Relaxed surfaces of MgCuGa2 (Cmcm)

Miller indices refer to the conventional cell with roughly a = 4.0 Å, b = 9.3 Å, c = 7.1 Å. A slab's termination, or an adsorbate's site, needn't be the most stable one. Unless it was free, the lattice is the bulk crystal's, which may come from another functional.

A (112) slab (10 Cu, 20 Ga and 10 Mg atoms), relaxed in r2SCAN:
40
Lattice="5.0756 0 0 -1.8314 10.0389 0 0 0 25.5357" pbc="T T F"
Ga 2.996 0.659 7.248
Cu -0.239 8.752 7.279
Ga -0.446 6.351 7.469
Mg 4.396 3.417 7.666
Ga 1.938 5.009 7.771
Mg 2.21 7.957 7.765
Cu 1.863 2.616 8.237
Ga 0.355 0.61 8.29
Cu 3.2 6.148 9.663
Ga -0.408 8.178 9.665
Mg 2.82 0.779 10.167
Ga 3.033 3.719 10.201
Ga 0.353 2.487 10.305
Mg 0.582 5.439 10.406
Cu 0.205 0 10.792
Ga 1.986 7.986 10.859
Cu 1.605 3.477 12.233
Ga 3.088 5.535 12.156
Mg -0.604 8.109 12.601
Ga 1.452 1.008 12.704
Ga 2.002 9.815 12.832
Mg 4.057 2.714 12.935
Cu 1.848 7.346 13.303
Ga 0.366 5.288 13.38
Cu 0.005 0.784 14.743
Ga 1.467 2.837 14.676
Mg 2.871 5.384 15.129
Ga 3.1 8.336 15.231
Ga 0.42 7.104 15.335
Mg 2.465 0.005 15.369
Ga 3.862 2.644 15.871
Cu 0.254 4.675 15.872
Ga 4.93 0.174 17.245
Cu 1.591 8.207 17.299
Mg 1.244 2.866 17.771
Ga 1.515 5.814 17.765
Mg -0.943 7.406 17.87
Ga 3.899 4.472 18.067
Ga 2.289 0.125 18.287
Cu 3.692 2.071 18.256
